Relaxed structures: Ag2IrBr6

In Ag2IrBr6, a fraction x of the Ag atoms was replaced by Cu. Every composition used one cell of 9 atoms with 2 of these sites, and the atoms and the lattice relaxed.

CuAgIrBr6 (R3), spin-polarized, relaxed in rVV10:
{"group": "R3", "cell": {"a": 6.769, "c": 17.435}, "sites": [["Ag", "3a", 0, 0, 0.6713], ["Br", "9b", 0.0116, 0.699, 0.9166], ["Br", "9b", 0.0122, 0.3726, 0.7494], ["Cu", "3a", 0, 0, 0.3308], ["Ir", "3a", 0, 0, 0.9999]]}

Cu2IrBr6 (R-3), spin-polarized, relaxed in rVV10:
{"group": "R-3", "cell": {"a": 6.597, "c": 17.552}, "sites": [["Br", "18f", 0.0038, 0.6844, 0.0812], ["Cu", "6c", 0, 0, 0.3322], ["Ir", "3a", 0, 0, 0]]}
